Relaxed structures: Fm-3m Al(100) on Pnma HfSi(210)

13 cells of Al(100) on 2 of HfSi(210), with [05-1] along [1-20]; the film is strained by +2.9% and +0.3% in the plane and −1.6% along its normal. The learned potential PET-MAD placed the film on the substrate, for up to three pairs of terminations. DFT then relaxed up to 6 Å on each side of the interface, with the rest of the substrate held and the rest of the film rigid, and the same atoms of each slab alone.

The interface (Al78Hf40Si40), relaxed in r2SCAN+rVV10:
158
Lattice="0 10.1757 0 -10.4362 0 0 0 0 36" pbc="T T F"
Si -9.69 1.975 6.509
Si -4.472 1.975 6.509
Si -8.575 7.062 6.51
Si -3.357 7.062 6.51
Hf -8.46 4.423 6.927
Hf -3.241 4.423 6.927
Hf -9.805 9.511 6.924
Hf -4.587 9.511 6.924
Si -5.897 3.779 7.253
Si -0.679 3.779 7.253
Si -7.149 8.866 7.252
Si -1.931 8.866 7.252
Hf -7.164 1.397 7.389
Hf -1.946 1.397 7.389
Hf -5.886 6.487 7.39
Hf -0.667 6.487 7.39
Si -9.764 4.719 9.187
Si -4.546 4.719 9.187
Si -8.503 9.806 9.186
Si -3.285 9.806 9.186
Hf -9.794 2.029 9.312
Hf -4.576 2.029 9.312
Hf -8.47 7.115 9.313
Hf -3.252 7.115 9.313
Hf -7.197 4.082 9.829
Hf -1.978 4.082 9.829
Hf -5.852 9.172 9.827
Hf -0.634 9.172 9.827
Si -7.104 1.397 10.028
Si -1.886 1.397 10.028
Si -5.942 6.486 10.029
Si -0.724 6.486 10.029
Si -8.554 2.333 11.701
Si -3.335 2.333 11.701
Si -9.71 7.421 11.701
Si -4.492 7.421 11.701
Hf -9.782 4.73 11.861
Hf -4.564 4.73 11.861
Hf -8.481 9.818 11.861
Hf -3.263 9.818 11.861
Hf -5.872 1.721 12.372
Hf -0.654 1.721 12.372
Hf -7.173 6.809 12.372
Hf -1.955 6.809 12.372
Si -7.101 4.119 12.533
Si -1.883 4.119 12.533
Si -5.944 9.207 12.533
Si -0.726 9.207 12.533
Si -9.719 0.006 14.223
Si -3.338 5.099 14.232
Si -4.494 0.006 14.279
Si -8.555 5.082 14.253
Hf -8.468 2.407 14.401
Hf -3.255 2.409 14.398
Hf -9.809 7.483 14.367
Hf -4.567 7.506 14.404
Hf -5.876 4.471 14.93
Hf -0.653 4.488 14.909
Hf -7.185 9.565 14.869
Hf -1.959 9.57 14.9
Si -0.688 1.8 15.046
Si -7.12 6.863 15.018
Si -5.928 1.784 15.075
Si -1.917 6.888 15.062
Si -8.525 7.836 16.715
Hf -9.791 0.062 16.898
Si -9.755 2.741 16.872
Si -4.548 2.775 16.856
Hf -3.269 5.172 16.905
Si -3.287 7.837 16.921
Hf -8.487 5.154 16.983
Hf -4.568 0.076 17.066
Hf -2.011 2.147 17.308
Hf -5.865 7.234 17.3
Hf -0.578 7.21 17.339
Hf -7.198 2.098 17.397
Si -7.175 9.588 17.524
Si -1.872 9.639 17.606
Si -0.762 4.513 17.659
Si -5.922 4.563 17.7
Al -8.298 7.613 19.308
Al -9.204 1.345 19.531
Al -5.17 2.102 19.52
Al -3.588 4.328 19.648
Al -2.161 6.647 19.554
Al -4.424 8.408 19.604
Al -0.289 9.129 19.594
Al -2.815 0.643 19.677
Al -7.67 3.771 19.657
Al -9.946 5.412 19.665
Al -1.114 2.931 19.824
Al -6.001 6.094 19.833
Al -6.688 10.069 19.827
Al -2.372 8.766 21.507
Al -8.76 9.566 21.549
Al -4.732 0.223 21.646
Al -0.746 0.924 21.633
Al -7.194 1.81 21.622
Al -9.57 3.313 21.601
Al -5.587 4.08 21.592
Al -1.566 4.901 21.627
Al -8.011 5.744 21.622
Al -3.979 6.431 21.644
Al -10.386 7.261 21.592
Al -3.17 2.525 21.669
Al -6.363 8.048 21.674
Al -2.744 0.562 23.587
Al -9.177 1.368 23.569
Al -5.156 2.155 23.597
Al -1.142 2.927 23.575
Al -7.588 3.743 23.585
Al -3.562 4.5 23.573
Al -9.997 5.3 23.577
Al -5.973 6.049 23.585
Al -1.965 6.859 23.566
Al -8.395 7.641 23.581
Al -4.359 8.406 23.578
Al -0.344 9.194 23.574
Al -6.778 10.002 23.571
Al -4.766 0.195 25.526
Al -0.752 0.978 25.526
Al -7.174 1.76 25.526
Al -3.161 2.543 25.526
Al -9.583 3.326 25.526
Al -5.569 4.109 25.526
Al -1.555 4.891 25.526
Al -7.977 5.674 25.526
Al -3.963 6.457 25.526
Al -10.386 7.24 25.526
Al -6.372 8.023 25.526
Al -2.358 8.805 25.526
Al -8.78 9.588 25.526
Al -2.758 0.586 27.513
Al -9.181 1.369 27.513
Al -5.167 2.151 27.513
Al -1.153 2.934 27.513
Al -7.575 3.717 27.513
Al -3.561 4.5 27.513
Al -9.984 5.282 27.513
Al -5.97 6.065 27.513
Al -1.956 6.848 27.513
Al -8.378 7.631 27.513
Al -4.364 8.413 27.513
Al -0.35 9.196 27.513
Al -6.772 9.979 27.513
Al -4.764 0.193 29.518
Al -0.75 0.976 29.518
Al -7.172 1.758 29.518
Al -3.158 2.541 29.518
Al -9.581 3.324 29.518
Al -5.567 4.107 29.518
Al -1.553 4.889 29.518
Al -7.975 5.672 29.518
Al -3.961 6.455 29.518
Al -10.383 7.238 29.518
Al -6.369 8.02 29.518
Al -2.356 8.803 29.518
Al -8.778 9.586 29.518

The strained slab of Fm-3m Al(100) alone (Al78), relaxed in r2SCAN+rVV10:
78
Lattice="0 10.1757 0 -10.4362 0 0 0 0 23.04" pbc="T T F"
Al -2.757 0.574 6.648
Al -9.18 1.357 6.648
Al -5.165 2.14 6.648
Al -1.152 2.922 6.648
Al -7.574 3.705 6.648
Al -3.56 4.488 6.648
Al -9.982 5.271 6.648
Al -5.968 6.053 6.648
Al -1.954 6.836 6.648
Al -8.377 7.619 6.648
Al -4.363 8.402 6.648
Al -0.349 9.184 6.648
Al -6.771 9.967 6.648
Al -4.764 0.183 8.621
Al -0.75 0.966 8.621
Al -7.173 1.749 8.621
Al -3.159 2.531 8.621
Al -9.581 3.314 8.621
Al -5.567 4.097 8.621
Al -1.553 4.88 8.621
Al -7.975 5.662 8.621
Al -3.961 6.445 8.621
Al -10.384 7.228 8.621
Al -6.37 8.011 8.621
Al -2.356 8.793 8.621
Al -8.778 9.576 8.621
Al -2.758 0.575 10.574
Al -9.18 1.357 10.574
Al -5.166 2.14 10.574
Al -1.152 2.923 10.574
Al -7.574 3.706 10.574
Al -3.56 4.488 10.574
Al -9.983 5.271 10.574
Al -5.969 6.054 10.574
Al -1.955 6.837 10.574
Al -8.377 7.619 10.574
Al -4.363 8.402 10.574
Al -0.349 9.185 10.574
Al -6.771 9.968 10.574
Al -4.765 0.183 12.517
Al -0.751 0.966 12.517
Al -7.173 1.749 12.517
Al -3.159 2.532 12.517
Al -9.581 3.314 12.517
Al -5.567 4.097 12.517
Al -1.554 4.88 12.517
Al -7.976 5.663 12.517
Al -3.962 6.446 12.517
Al -10.384 7.228 12.517
Al -6.37 8.011 12.517
Al -2.356 8.794 12.517
Al -8.779 9.576 12.517
Al -2.757 0.574 14.504
Al -9.179 1.357 14.504
Al -5.165 2.14 14.504
Al -1.151 2.923 14.504
Al -7.574 3.705 14.504
Al -3.56 4.488 14.504
Al -9.982 5.271 14.504
Al -5.968 6.054 14.504
Al -1.954 6.836 14.504
Al -8.377 7.619 14.504
Al -4.363 8.402 14.504
Al -0.349 9.185 14.504
Al -6.771 9.967 14.504
Al -4.762 0.181 16.509
Al -0.749 0.964 16.509
Al -7.171 1.747 16.509
Al -3.157 2.53 16.509
Al -9.579 3.312 16.509
Al -5.565 4.095 16.509
Al -1.551 4.878 16.509
Al -7.974 5.661 16.509
Al -3.96 6.443 16.509
Al -10.382 7.226 16.509
Al -6.368 8.009 16.509
Al -2.354 8.791 16.509
Al -8.776 9.574 16.509
